Relaxed structures: amorphous SiO2/HfO2 with an oxide layer of 50% Cs and 50% Zr

Each slab has the added oxide between SiO2 below and HfO2 above. Learned potentials melted, quenched and relaxed it. DFT then relaxed only its middle, for up to 12 steps.

A slab (Cs4Hf24O106Si24Zr4), relaxed in r2SCAN:
162
Lattice="10.5 0 0 0 10.5 0 0 0 30" pbc="T T F"
O 4.413 2.258 5.311
O 3.94 5.146 5.361
O 2.058 3.404 5.5
O 4.41 7.723 5.615
O 5.436 10.142 5.702
O 2.868 0.084 5.771
Si 3.628 3.621 5.845
O 1.858 6.798 5.77
O 9.622 7.086 5.819
O 0.536 1.276 6.008
O 7.02 7.79 5.976
Si 4.308 0.776 6.059
Si 3.434 6.524 6.097
O 0.703 9.109 6.189
O 10.113 3.799 6.34
Si 5.616 8.594 6.266
Si 0.883 2.815 6.429
O 7.891 5.193 6.449
Si 0.564 7.515 6.447
Si 1.424 10.497 6.508
Si 8.194 6.815 6.57
Si 8.693 3.921 7.114
O 8.135 2.381 7.161
O 3.928 3.719 7.433
O 4.317 1.161 7.651
O 3.536 6.479 7.707
O 1.507 2.741 7.945
O 5.439 8.671 7.883
O 0.491 7.145 8.043
O 1.609 0.13 8.13
O 6.822 0.281 8.179
O 8.406 7.182 8.151
Si 7.302 1.797 8.445
Si 4.563 2.6 8.388
O 6.127 2.892 8.486
O 8.848 4.271 8.674
Si 1.221 1.483 8.932
Si 6.03 9.64 9.033
O 10.088 1.433 9.105
Si 9.74 7.282 9.089
Si 3.39 6.511 9.367
O 3.92 2.837 9.823
O 9.778 8.758 9.765
O 2.521 5.198 9.901
O 7.798 1.771 9.991
O 2.76 7.933 10.04
O 6.941 8.733 10.021
O 5.032 10.449 10.039
O 4.872 6.216 10.068
Si 8.847 4.705 10.197
O 9.752 6.098 10.245
O 1.873 0.301 10.318
O 1.387 2.671 10.256
Si 2.637 3.628 10.439
Si 9.342 1.836 10.472
O 7.351 5.138 10.582
Si 2.267 9.374 10.884
O 9.406 3.41 11.053
Si 5.958 5.693 11.168
Si 9.871 9.417 11.247
O 9.605 0.532 11.469
Si 7.004 8.546 11.622
Si 4.832 0.078 11.659
O 0.864 8.942 11.764
O 3.017 3.668 12.035
O 6.417 7.063 12.015
O 3.498 9.677 11.965
O 5.445 4.457 12.107
O 8.592 8.701 12.072
O 4.835 1.628 12.195
O 6.12 9.743 12.315
Si 4.47 3.205 12.643
Cs 1.436 6.172 12.869
O 4.422 3.267 14.241
Cs 7.41 6.111 14.841
Cs 8.541 10.199 14.776
O 8.812 3.438 15.445
O 1.674 3.873 15.391
O 4.682 6.026 15.531
O 0.015 6.228 15.456
Zr 3.606 4.366 15.786
O 2.679 8.188 16.13
Hf 10.455 4.366 16.174
Cs 3.014 0.66 16.43
O 6.063 8.628 16.637
O 7.093 0.891 16.895
Hf 1.044 7.306 16.896
Zr 4.358 7.449 16.947
O 10.155 8.815 16.995
Hf 7.826 2.709 17.073
O 6.597 4.23 17.257
O 2.793 5.887 17.365
O 3.756 3.406 17.461
O 9.674 3.21 17.814
O 0.368 5.535 17.903
Hf 6.387 9.829 18.206
O 5.052 0.702 18.717
O 4.566 8.578 18.705
O 1.009 0.696 18.75
O 4.959 6.026 18.781
O 1.41 8.124 18.753
Zr 10.293 9.627 18.803
Hf 3.218 4.644 18.942
O 8.373 10.45 18.99
O 8.296 5.621 19.148
Hf 6.459 4.636 19.199
O 7.421 2.8 19.332
Zr 10.086 4.471 19.434
O 1.627 3.587 19.614
O 6.802 8.321 19.926
O 4.768 3.594 19.956
Hf 4.838 7.471 20.344
O 9.92 8.281 20.34
Hf 4.84 1.633 20.391
Hf 1.173 1.742 20.424
Hf 8.373 1.394 20.462
Hf 8.303 7.1 20.544
O 9.864 2.835 20.594
O 2.942 5.963 20.626
Hf 1.566 7.51 20.635
O 3.029 1.003 20.913
O 10.142 0.395 20.986
O 6.54 0.693 21.028
O 10.153 5.814 20.996
O 6.497 5.891 20.986
O 3.168 8.493 20.986
O 1.306 1.773 22.623
O 4.807 1.771 22.621
O 8.308 1.771 22.621
O 1.306 7.024 22.631
O 4.806 7.022 22.626
O 8.311 7.02 22.629
O 1.308 4.498 22.823
O 4.807 4.497 22.822
O 8.31 4.495 22.821
O 1.309 9.746 22.82
O 4.809 9.745 22.818
O 8.312 9.744 22.821
Hf 3.059 0.36 23.106
Hf 6.561 0.358 23.105
Hf 10.06 0.36 23.108
Hf 3.058 5.612 23.114
Hf 6.559 5.609 23.112
Hf 10.059 5.612 23.115
Hf 1.307 3.024 24.209
Hf 4.808 3.022 24.207
Hf 8.309 3.022 24.207
Hf 1.309 8.276 24.213
Hf 4.809 8.275 24.21
Hf 8.311 8.274 24.212
O 3.061 1.729 24.577
O 6.558 1.73 24.575
O 10.056 1.728 24.58
O 3.057 4.17 24.637
O 6.558 4.17 24.635
O 10.058 4.169 24.637
O 3.064 6.98 24.586
O 6.556 6.981 24.581
O 10.057 6.979 24.589
O 3.058 9.422 24.634
O 6.56 9.422 24.633
O 10.061 9.421 24.637

A slab (Cs4Hf24O106Si24Zr4), relaxed in r2SCAN:
162
Lattice="10.5 0 0 0 10.5 0 0 0 30" pbc="T T F"
O 0.461 9.756 5.285
O 0.655 1.933 5.39
O 9.621 7.134 5.48
O 3.019 0.403 5.718
O 9.746 4.379 5.784
Si 1.363 0.512 5.894
Si 9.87 8.713 5.979
O 8.379 9.39 5.968
Si 10.28 2.947 6.375
Si 9.252 5.818 6.428
O 5.738 10.232 6.397
O 7.651 5.815 6.833
O 3.642 8.702 6.836
Si 4.124 10.233 6.775
O 8.962 2.128 6.913
O 4.944 6.432 6.911
Si 7.14 9.61 7.025
O 2.16 6.698 7.374
O 0.056 8.493 7.431
O 1.25 0.537 7.511
Si 3.674 7.267 7.546
Si 6.43 6.566 7.626
O 0.745 3.134 7.691
O 6.796 8.162 7.689
O 10.139 5.967 7.784
Si 0.728 7.141 8.027
O 7.773 0.113 8.139
O 4.055 0.388 8.269
Si 8.644 1.46 8.365
Si 0.999 1.764 8.547
Cs 4.646 3.576 8.669
O 6.143 5.999 9.148
O 3.961 7.389 9.142
O 10.063 1.347 9.181
O 7.652 2.35 9.271
O 2.279 1.908 9.508
Si 3.186 0.518 9.645
O 1.253 7.094 9.581
O 2.062 9.899 9.952
Si 2.753 7.03 10.272
O 7.856 4.537 10.466
Si 7.203 5.99 10.496
O 8.421 7.106 10.516
O 4.376 0.722 10.653
Si 7.598 2.953 10.84
O 3.322 5.782 11.082
O 5.947 2.78 11.227
O 0.001 8.8 11.394
Si 1.532 9.345 11.444
O 2.623 8.089 11.551
O 6.212 6.117 11.735
Si 9.051 8.048 11.752
Si 5.179 1.48 11.85
O 8.592 2.439 11.901
O 7.936 9.156 12.029
O 6.301 0.531 12.414
Cs 0.443 3.983 12.447
O 1.907 0.03 12.45
Zr 4.582 6.787 12.559
O 5.392 8.566 12.7
O 4 1.727 12.922
O 9.223 7.073 13.026
Si 6.661 9.554 12.971
Si 2.835 0.76 13.62
O 4.58 5.87 14.239
O 1.975 1.917 14.331
O 7.059 9.722 14.487
Si 9.728 7.184 14.607
O 3.437 10.165 14.592
O 0.418 8.251 14.69
O 10.18 5.66 14.905
Cs 7.863 2.183 14.951
O 10.451 0.612 15.269
O 0.104 3.216 15.407
Si 0.935 1.825 15.629
O 8.684 7.8 15.717
Si 4.515 6.451 15.804
O 3.087 7.215 15.912
O 5.451 7.793 15.91
Cs 4.341 2.727 16.185
Si 10.465 4.656 16.18
Zr 10.261 9.387 16.291
Zr 3.587 9.112 16.358
Zr 6.962 9.084 16.422
O 5.003 5.362 16.833
O 5.322 10.285 16.802
O 8.481 10.365 16.846
O 1.682 9.606 16.924
O 1.719 1.714 17.002
O 1.327 4.952 16.955
O 9.141 4.609 17.075
O 10.005 8.961 18.338
O 3.611 9.355 18.477
O 6.93 6.635 18.627
O 6.918 9.225 18.579
Hf 1.85 0.286 18.663
O 6.956 1.299 18.745
O 3.499 4.135 18.708
O 6.835 4.093 18.655
O 3.453 6.691 18.726
O 10.4 1.101 18.794
O 3.603 1.358 18.754
Hf 8.519 5.348 18.835
Hf 1.845 5.419 18.839
O 10.421 6.3 18.83
Hf 5.266 0.067 19.005
Hf 5.192 5.317 18.953
Hf 8.642 10.489 18.988
O 1.433 3.83 20.04
O 1.597 9.145 20.017
O 8.893 3.783 20.065
Hf 10.399 7.889 20.115
Hf 6.938 2.727 20.181
Hf 3.462 2.764 20.212
Hf 6.924 7.917 20.229
Hf 3.382 8.044 20.191
Hf 10.441 2.49 20.283
O 5.185 9.135 20.45
O 5.197 3.864 20.497
O 8.674 9.1 20.476
O 1.76 1.352 20.625
O 5.215 6.593 20.64
O 8.608 6.558 20.639
O 8.654 1.324 20.692
O 5.223 1.364 20.669
O 1.723 6.648 20.652
O 3.437 2.498 22.324
O 6.938 2.499 22.325
O 10.44 2.497 22.327
O 3.44 7.748 22.322
O 6.942 7.75 22.321
O 10.442 7.749 22.32
O 3.44 5.221 22.52
O 6.937 5.221 22.519
O 10.436 5.221 22.521
O 3.439 10.471 22.517
O 6.941 10.473 22.519
O 10.439 10.47 22.52
Hf 1.689 1.085 22.808
Hf 5.19 1.086 22.806
Hf 8.691 1.086 22.81
Hf 1.688 6.335 22.805
Hf 5.189 6.337 22.806
Hf 8.687 6.335 22.807
Hf 3.438 3.749 23.909
Hf 6.936 3.749 23.909
Hf 10.438 3.749 23.911
Hf 3.439 8.999 23.907
Hf 6.94 9 23.907
Hf 10.439 8.997 23.908
O 1.689 2.453 24.281
O 5.188 2.453 24.279
O 8.69 2.454 24.282
O 1.688 4.895 24.332
O 5.188 4.895 24.333
O 8.685 4.895 24.335
O 1.688 7.703 24.276
O 5.191 7.705 24.277
O 8.689 7.704 24.278
O 1.69 10.144 24.334
O 5.188 10.145 24.331
O 8.688 10.146 24.336

A slab (Cs4Hf24O106Si24Zr4), relaxed in r2SCAN:
162
Lattice="10.5 0 0 0 10.5 0 0 0 30" pbc="T T F"
O 3.448 8.718 5.267
O 0.634 7.739 5.421
O 6.03 9.548 5.396
O 8.596 8.468 5.755
O 4.009 0.845 5.863
O 7.993 0.663 6.028
Si 2.166 7.961 5.992
Si 4.506 9.771 5.978
O 9.42 3.087 6.146
O 9.349 5.873 6.238
O 2.666 6.396 6.219
Si 7.485 9.611 6.169
O 3.148 3.468 6.33
Si 9.773 7.464 6.311
O 10.472 0.589 6.412
Si 9.185 1.55 6.706
Si 3.411 1.947 6.925
Si 2.521 4.906 6.927
Si 9.834 4.478 6.952
O 0.948 4.583 7.101
O 1.863 9.152 7.107
Si 1.078 0.036 7.468
O 2.069 1.305 7.584
O 4.611 9.432 7.576
O 7.209 9.273 7.732
O 10.144 7.732 7.888
O 4.399 2.02 8.223
O 8.902 1.745 8.306
O 3.348 5.159 8.284
O 9.188 4.302 8.44
Si 5.838 8.989 8.53
O 0.243 10.16 8.808
O 5.655 7.423 8.919
Si 0.228 8.554 9.162
Si 9.196 2.975 9.37
O 1.746 8.197 9.676
Si 4.2 1.976 9.798
Si 3.324 4.734 9.82
O 5.91 9.692 10.022
O 0.168 3.083 10.108
O 3.224 3.189 10.186
O 3.386 0.712 10.377
O 5.64 2.214 10.383
O 4.723 5.308 10.356
Si 5.218 6.849 10.396
O 9.779 8.062 10.373
O 8.104 3.021 10.528
O 1.954 5.216 10.514
Si 0.748 4.258 11.082
O 3.875 7.575 11.063
O 10.1 5.415 11.239
Si 2.325 8.104 11.199
O 6.517 6.798 11.334
Si 6.886 2.368 11.41
Si 10.12 7.018 11.577
Si 6.248 10.089 11.589
O 7.307 0.795 11.651
Si 3.315 0.329 11.954
O 2.416 9.495 12.023
O 1.161 7.324 12.065
O 4.857 0.019 12.364
O 1.171 3.575 12.491
O 6.869 8.956 12.545
O 8.897 7.226 12.596
O 6.528 3.133 12.72
Si 7.27 7.398 12.673
O 2.694 1.453 12.936
Cs 4.408 4.99 13.441
Cs 8.866 4.32 13.64
Si 1.675 2.527 13.679
O 6.76 6.549 13.922
O 0.405 1.753 14.313
O 2.417 3.33 14.839
Cs 6.284 1.391 15.083
O 8.101 8.429 15.388
O 9.067 0.406 15.634
Si 10.118 1.602 15.773
O 9.208 2.923 16.006
Zr 7.203 6.816 15.96
O 9.345 5.89 16.185
O 2.164 6.266 16.169
Cs 2.716 9.524 16.199
O 4.665 4.24 16.497
O 5.544 7.773 16.525
Zr 2.694 4.436 16.624
Zr 8.784 9.405 16.935
O 0.625 1.299 17.001
O 0.09 8.507 16.96
O 7.035 5.013 17.057
Hf 0.49 6.625 17.259
Zr 8.868 4.276 17.427
O 0.759 4.402 17.489
O 6.804 10.212 17.758
O 7.788 7.57 17.998
Hf 5.504 4.38 18.347
Hf 5.829 8.294 18.411
O 7.007 2.776 18.56
O 3.307 4.552 18.65
O 4.524 2.451 18.673
O 9.669 5.873 18.774
O 9.312 10.21 18.82
O 9.588 2.963 18.928
O 5.102 6.437 18.916
O 4.529 9.852 18.883
Hf 5.913 1.045 19.011
Hf 0.336 1.116 19.033
O 1.664 6.49 19.105
O 1.715 10.255 19.418
O 1.613 2.598 19.569
Hf 0.749 4.544 19.598
O 7.405 4.849 19.886
Hf 8.257 6.717 19.979
Hf 3.405 6.143 20.157
O 7.02 8.434 20.168
Hf 3.413 3.012 20.349
Hf 8.22 3.031 20.423
O 7.213 1.078 20.501
Hf 3.274 9.876 20.463
Hf 8.45 9.878 20.581
O 4.755 4.503 20.728
O 4.309 1.109 20.825
O 3.901 8.043 20.798
O 9.509 8.105 20.817
O 9.773 1.127 20.859
O 9.739 4.465 20.924
O 2.245 4.653 20.954
O 0.976 2.865 22.468
O 6.226 2.854 22.469
O 0.978 6.353 22.462
O 6.227 6.357 22.465
O 0.978 9.856 22.467
O 6.228 9.851 22.468
O 3.7 2.854 22.661
O 8.948 2.859 22.659
O 3.702 6.354 22.659
O 8.951 6.357 22.655
O 3.702 9.853 22.659
O 8.954 9.859 22.661
Hf 10.069 4.608 22.949
Hf 10.069 8.105 22.946
Hf 4.817 1.103 22.952
Hf 10.066 1.11 22.951
Hf 4.817 4.605 22.951
Hf 4.82 8.103 22.952
Hf 2.232 2.856 24.05
Hf 2.233 6.353 24.047
Hf 7.485 6.354 24.049
Hf 2.233 9.853 24.049
Hf 7.482 2.856 24.052
Hf 7.484 9.854 24.05
O 0.94 1.111 24.421
O 6.189 1.105 24.422
O 0.941 4.611 24.424
O 6.192 4.608 24.422
O 0.941 8.105 24.418
O 6.192 8.106 24.425
O 3.379 1.102 24.474
O 8.63 1.107 24.477
O 3.382 4.604 24.475
O 8.633 4.606 24.474
O 3.382 8.103 24.475
O 8.633 8.104 24.471

A slab (Cs4Hf24O106Si24Zr4), relaxed in r2SCAN:
162
Lattice="10.5 0 0 0 10.5 0 0 0 30" pbc="T T F"
O 0.962 0.732 5.422
O 6.463 9.793 5.368
O 8.982 10.395 5.429
O 3.79 0.089 5.65
O 8.366 7.775 5.606
O 9.45 2.54 5.67
O 7.145 3.904 5.749
Si 7.912 9.303 5.947
Si 9.97 1.032 6.029
O 9.337 5.275 5.979
O 4.889 5.607 6.052
O 4.597 8.189 6.096
Si 5.062 9.721 6.206
Si 2.286 0.317 6.286
O 4.737 3.018 6.292
Si 8.681 3.822 6.317
Si 5.747 4.28 6.484
Si 9.066 6.73 6.661
Si 4.341 6.861 6.957
O 0.046 7.358 6.991
O 1.889 9.407 6.997
O 2.49 1.681 7.159
O 2.732 6.909 7.303
Si 3.699 2.698 7.482
O 9.979 0.842 7.645
Si 1.471 7.931 7.555
O 7.829 9.237 7.581
O 5.452 10.163 7.745
O 8.748 3.639 7.937
O 8.011 6.479 7.921
O 3.157 4.156 8.022
O 6.177 4.528 8.035
O 5.326 6.929 8.267
Si 6.609 5.971 8.641
Si 6.807 9.943 8.636
O 4.516 2.015 8.701
O 0.675 4.201 8.661
O 1.067 7.819 9.095
Si 9.552 0.799 9.224
Si 9.719 3.749 9.217
O 7.908 0.51 9.299
Si 2.182 4.335 9.301
O 2.716 0.418 9.871
O 9.745 2.28 9.889
O 6.49 8.951 9.894
Si 3.676 1.764 10.139
O 2.398 5.789 10.091
O 0.101 10.336 10.06
O 6.626 6.239 10.241
O 2.581 3.083 10.254
O 9.206 4.84 10.311
Si 1.528 7.159 10.479
O 8.743 7.548 10.553
Si 7.139 7.739 10.731
Si 1.607 10.144 10.765
O 2.053 8.565 11.137
Si 9.324 6.177 11.232
O 4.604 1.73 11.387
O 0.39 6.518 11.461
O 1.673 0.352 12.201
O 6.845 7.942 12.304
Cs 4.346 4.568 12.401
O 8.465 5.913 12.604
Cs 6.222 0.339 13.195
Si 7.448 6.927 13.485
Si 1.511 0.693 13.745
O 2.208 2.165 14.029
O 10.452 0.62 14.138
O 6.124 6.307 14.166
O 8.325 7.624 14.602
Cs 10.264 4.078 14.681
O 3.01 6.863 14.696
O 2.182 10.254 14.908
O 3.787 3.902 15.223
Si 3.204 2.408 15.312
O 4.337 1.295 15.532
O 5.117 9.177 15.517
Zr 4.881 7.228 15.58
Si 1.986 7.306 15.919
O 0.592 8.13 15.878
Hf 0.167 10.374 16.024
Hf 3.639 10.109 16.509
O 10.398 1.746 16.633
Zr 8.654 7.706 16.615
O 8.935 9.684 16.558
O 1.684 5.865 16.698
O 2.41 2.55 16.764
O 3.136 8.126 16.758
O 4.848 5.733 16.952
O 9.46 5.865 16.972
Cs 7.104 2.06 17.121
Hf 3.205 4.521 17.094
O 6.708 7.698 17.317
O 1.717 10.259 17.539
Hf 0.832 2.223 18.313
O 4.637 10.348 18.359
Hf 0.229 5.69 18.482
O 1.798 4.198 18.619
O 9.681 7.811 18.597
O 9.907 3.671 18.663
O 4.364 3.999 18.69
Zr 5.718 5.635 18.936
O 10.288 0.48 18.971
O 4.434 7.393 19
O 7.295 4.532 19.109
O 1.552 7.226 19.058
Hf 5.92 8.785 19.054
Hf 0.853 9.156 19.094
O 2.356 1.881 19.747
O 7.696 9.496 19.76
O 7.669 1.993 19.97
O 6.859 7.1 19.951
Zr 3.761 0.466 20.289
Hf 8.697 3.702 20.265
O 2.384 9.3 20.343
Hf 8.892 0.546 20.388
Hf 3.234 3.806 20.364
O 9.659 5.747 20.419
Hf 3.084 7.178 20.449
Hf 8.695 7.613 20.352
O 2.181 5.465 20.828
O 4.727 5.518 20.783
O 10.096 9.138 20.845
O 5.019 9.315 20.824
O 4.65 2.176 20.874
O 10.089 2.221 20.9
O 3.627 0.416 22.476
O 8.88 0.422 22.462
O 3.628 3.905 22.483
O 8.88 3.917 22.462
O 3.63 7.404 22.475
O 8.883 7.415 22.459
O 0.905 0.418 22.671
O 6.151 0.417 22.659
O 0.906 3.916 22.674
O 6.153 3.916 22.665
O 0.908 7.418 22.666
O 6.154 7.414 22.656
Hf 10.291 5.668 22.95
Hf 5.033 2.166 22.961
Hf 10.29 2.168 22.954
Hf 5.036 5.664 22.96
Hf 5.037 9.164 22.953
Hf 10.292 9.167 22.951
Hf 7.621 0.418 24.044
Hf 7.625 3.918 24.047
Hf 7.624 7.417 24.042
Hf 2.373 0.413 24.062
Hf 2.371 3.913 24.067
Hf 2.373 7.413 24.06
O 3.664 2.158 24.44
O 8.912 2.171 24.419
O 3.663 5.662 24.435
O 8.912 5.671 24.414
O 3.664 9.159 24.424
O 8.912 9.168 24.412
O 1.221 2.165 24.491
O 6.473 2.167 24.481
O 1.22 5.668 24.487
O 6.473 5.671 24.481
O 1.222 9.165 24.488
O 6.473 9.167 24.474

A slab (Cs4Hf24O106Si24Zr4), relaxed in r2SCAN:
162
Lattice="10.5 0 0 0 10.5 0 0 0 30" pbc="T T F"
O 3.967 4.629 5.171
O 3.258 1.998 5.406
O 1.226 3.705 5.462
O 4.621 7.228 5.504
Si 2.859 3.557 5.766
O 6.643 5.344 5.834
Si 5.016 5.669 5.918
O 9.648 1.973 6.234
O 9.304 4.615 6.214
O 6.356 9.007 6.168
O 3.869 9.921 6.223
O 8.404 7.239 6.272
Si 10.417 3.417 6.445
Si 4.815 8.59 6.438
O 8.76 9.915 6.395
Si 8.084 5.656 6.599
Si 3.644 0.997 6.653
Si 7.81 8.662 6.8
Si 8.967 0.831 7.183
O 5.014 1.647 7.242
O 2.965 3.715 7.377
O 4.716 5.544 7.496
O 7.546 1.38 7.741
O 2.458 1.23 7.795
O 0.539 3.223 7.963
O 4.599 8.04 7.967
O 8.011 5.58 8.227
O 2.336 6.853 8.151
Si 2.073 2.758 8.329
Si 6.07 1.26 8.389
Si 3.93 6.607 8.393
O 7.625 8.585 8.433
O 9.85 0.458 8.477
O 5.637 10.237 8.757
O 10.43 6.488 8.951
O 0.984 8.976 9.043
Si 1.24 7.371 9.215
Si 8.99 5.881 9.492
O 5.931 2.275 9.676
Si 10.367 10.048 9.672
O 2.494 3.099 9.832
O 4.179 6.16 9.914
Si 7.757 8.485 10.01
O 8.308 7.01 10.394
O 9.063 9.425 10.438
Cs 3.668 10.102 10.442
O 9.182 4.672 10.549
O 1.876 7.169 10.727
O 0.696 0.443 10.777
O 6.417 8.566 10.911
Si 3.266 6.441 11.216
Si 5.902 2.434 11.261
O 9.568 2.345 11.428
Si 2.876 3.408 11.371
O 4.394 2.934 11.698
O 7.085 3.446 11.678
Si 8.698 3.693 11.764
O 2.843 4.98 11.818
Si 0.407 1.598 11.901
O 1.751 2.516 12.145
O 4.129 7.491 12.105
O 6.081 1.081 12.151
Si 5.79 7.85 12.278
O 6.533 6.621 12.848
O 5.77 9.214 13.227
O 9.007 4.095 13.283
Cs 9.24 7.329 13.255
Si 6.531 0.15 13.398
O 0.175 0.938 13.359
O 8.174 0.077 13.469
Si 9.459 0.569 14.381
Cs 5.423 4.702 14.521
O 0.76 4.938 14.67
Cs 3.029 9.725 14.773
O 6.097 0.596 14.883
O 9.952 9.813 15.236
Hf 9.593 3.976 15.267
O 9.118 1.828 15.378
O 2.994 6.633 15.371
Si 1.474 6.08 15.552
O 0.41 7.303 15.594
O 7.256 8.02 16
O 8.277 5.13 16.138
Zr 6.898 9.835 16.339
O 0.074 3.341 16.915
Zr 10.466 8.746 16.911
O 1.724 5.471 17.068
O 5.349 6.31 17.312
Hf 7.424 6.444 17.448
O 1.99 8.441 17.387
Zr 3.431 6.746 17.513
O 5.354 9.657 17.462
O 8.553 10.171 17.552
O 0.733 0.162 17.799
Zr 9.587 1.664 17.787
O 9.104 7.636 17.952
O 7.804 2.207 18.543
Hf 1.392 4.168 18.603
O 2.899 2.893 18.895
O 6.847 7.979 19.107
Hf 1.975 9.672 19.112
O 0.094 2.706 19.193
O 2.971 5.635 19.211
O 3.663 8.085 19.204
O 7.666 5.559 19.266
Hf 8.583 9.187 19.422
Hf 5.292 9.354 19.438
O 3.824 0.211 19.502
O 0.18 8.692 19.505
O 0.384 5.408 19.856
O 9.296 0.502 19.991
O 6.873 10.379 20.139
Hf 7.254 1.858 20.419
Hf 3.392 1.936 20.516
O 1.658 0.469 20.626
Hf 6.876 6.576 20.709
Hf 0.124 7.043 20.745
Hf 3.698 6.683 20.778
Hf 0.108 1.732 20.885
O 5.262 5.512 20.902
O 5.356 2.426 20.98
O 8.72 7.845 21.127
O 1.905 7.782 21.249
O 5.278 8.091 21.206
O 8.793 2.773 21.318
O 1.789 2.956 21.323
O 0.058 1.548 22.9
O 3.563 1.548 22.905
O 7.06 1.55 22.903
O 0.061 6.797 22.9
O 3.562 6.798 22.903
O 7.056 6.799 22.905
O 0.062 4.073 23.095
O 3.564 4.075 23.096
O 7.057 4.076 23.097
O 0.061 9.325 23.095
O 3.563 9.325 23.096
O 7.059 9.326 23.095
Hf 1.813 2.959 23.383
Hf 5.31 2.958 23.387
Hf 8.81 2.959 23.385
Hf 1.811 8.21 23.382
Hf 5.311 8.208 23.386
Hf 8.81 8.21 23.384
Hf 0.062 0.297 24.485
Hf 3.563 0.294 24.487
Hf 7.061 0.295 24.487
Hf 0.062 5.545 24.484
Hf 3.563 5.545 24.487
Hf 7.06 5.544 24.489
O 1.807 1.59 24.857
O 5.315 1.589 24.863
O 8.813 1.589 24.86
O 1.814 4.397 24.91
O 5.309 4.394 24.918
O 8.81 4.395 24.911
O 1.808 6.839 24.853
O 5.311 6.838 24.861
O 8.813 6.836 24.854
O 1.813 9.649 24.908
O 5.312 9.646 24.914
O 8.81 9.647 24.91

A slab (Cs4Hf24O106Si24Zr4), relaxed in r2SCAN:
162
Lattice="10.5 0 0 0 10.5 0 0 0 30" pbc="T T F"
O 2.502 4.258 5.132
O 5.231 5.897 5.354
O 10.445 3.09 5.55
Si 3.899 4.96 5.781
O 7.493 2.953 5.976
O 7.966 6.501 6.011
Si 1.437 3.488 6.145
O 4.702 3.563 6.109
Si 9.06 3.06 6.49
Si 6.396 6.218 6.498
O 0.376 6.528 6.523
O 2.119 2.193 6.809
O 3.147 6.063 6.754
Si 6.14 3.351 6.858
Si 9.309 6.097 6.893
O 9.16 4.525 7.135
O 6.425 4.864 7.435
Si 1.668 5.991 7.444
O 5.918 7.503 7.354
O 9.197 1.808 7.524
O 1.319 4.409 7.505
O 5.834 2.175 7.928
O 5.696 10.062 8.092
O 3.481 0.656 8.174
O 9.209 6.753 8.342
Si 2.323 1.757 8.361
Si 6.169 8.598 8.513
Si 5.029 0.92 8.592
O 7.749 8.847 8.704
O 0.892 1.212 8.883
O 1.892 6.64 8.924
Si 9.854 1.72 9.006
O 2.94 2.812 9.432
Si 8.61 7.712 9.498
O 1.563 9.431 9.665
O 9.655 3.123 9.775
O 5.185 8.381 9.797
O 9.467 0.458 10.004
O 5.193 0.649 10.229
O 9.822 8.407 10.258
Si 0.086 9.805 10.371
Si 1.767 6.133 10.455
O 0.31 5.418 10.632
O 7.619 7.147 10.658
O 2.888 5.025 10.816
Si 5.071 9.628 10.864
Si 2.766 3.405 10.954
Si 10.377 3.902 11.025
Si 2.138 9.032 11.15
O 1.222 3.066 11.393
O 2.028 7.428 11.4
O 3.606 9.527 11.578
O 6.326 9.313 11.835
O 0.854 9.848 11.86
O 3.801 2.783 11.987
Si 7.149 7.88 12.085
O 9.349 3.885 12.249
O 6.066 6.916 12.803
Cs 7.506 1.384 12.896
O 8.445 8.241 12.935
O 5.512 4.358 13.106
Si 4.247 3.359 13.512
Si 9.288 4.613 13.732
O 7.849 5.384 13.835
Si 6.236 5.621 13.799
O 10.328 5.825 13.853
O 3.031 4.036 14.233
O 4.932 2.117 14.313
Cs 2.961 7.034 14.416
Cs 1.187 1.185 14.545
Hf 9.387 7.497 14.583
O 9.353 3.438 14.816
O 0.25 8.808 15.029
O 5.661 5.915 15.257
O 7.811 7.849 15.729
O 5.01 9.679 15.68
O 7.418 1.484 15.858
Hf 5.471 1.85 16.239
O 10.32 6.96 16.485
Zr 8.345 3.151 16.596
O 6.225 3.616 16.747
O 3.523 1.311 16.837
Si 0.442 8.529 16.78
O 2.027 9.01 16.823
Zr 6.644 9.031 16.767
O 8.309 5.23 16.872
Cs 2.117 4.003 16.994
Zr 6.225 5.73 17.228
O 9.72 9.594 17.194
Hf 3.75 9.937 17.216
O 9.867 1.998 17.263
O 5.44 7.691 17.434
O 5.907 0.33 17.636
Hf 9.424 6.374 18.277
O 4.635 5.173 18.417
Zr 9.534 0.545 18.513
O 0.462 7.837 18.508
O 8.292 3.491 18.924
O 7.447 6.515 18.861
O 0.025 4.857 18.96
O 7.426 9.195 18.953
O 4.204 9.809 19.238
O 5.505 2.32 19.271
O 0.73 10.293 19.353
Hf 6.15 0.297 19.654
Si 9.727 3.689 19.718
O 7.993 1.122 19.822
O 0.007 2.262 19.863
Hf 4.183 5.578 20.231
O 2.808 7.089 20.24
O 9.358 7.2 20.381
Hf 7.391 7.824 20.436
Hf 0.565 8.35 20.433
Hf 7.248 2.885 20.692
O 5.491 7.022 20.668
O 2.703 1.394 20.752
Hf 4.228 2.551 20.827
Hf 4.03 8.572 20.766
Hf 0.9 0.885 21.028
O 2.959 4.192 21.007
O 9.114 4.012 21.186
O 5.754 4.235 21.158
O 5.992 9.365 21.191
O 2.21 9.453 21.3
O 9.796 9.746 21.252
O 5.903 1.466 21.444
O 0.669 2.89 22.861
O 4.166 2.89 22.862
O 7.668 2.892 22.861
O 0.67 8.14 22.863
O 4.167 8.14 22.865
O 7.671 8.141 22.864
O 0.672 0.166 23.058
O 4.172 0.166 23.058
O 7.673 0.167 23.055
O 0.674 5.417 23.058
O 4.173 5.416 23.058
O 7.674 5.419 23.055
Hf 2.422 4.302 23.348
Hf 5.923 4.303 23.345
Hf 9.423 4.304 23.346
Hf 2.422 9.552 23.349
Hf 5.922 9.554 23.347
Hf 9.422 9.553 23.348
Hf 0.673 1.639 24.446
Hf 4.173 1.639 24.446
Hf 7.673 1.639 24.444
Hf 0.675 6.888 24.448
Hf 4.175 6.887 24.448
Hf 7.674 6.888 24.447
O 2.419 2.932 24.821
O 5.92 2.933 24.817
O 9.42 2.933 24.817
O 2.42 8.182 24.823
O 5.92 8.183 24.819
O 9.422 8.183 24.821
O 2.423 0.49 24.872
O 5.924 0.492 24.871
O 9.422 0.491 24.871
O 2.425 5.74 24.873
O 5.925 5.741 24.872
O 9.424 5.742 24.871
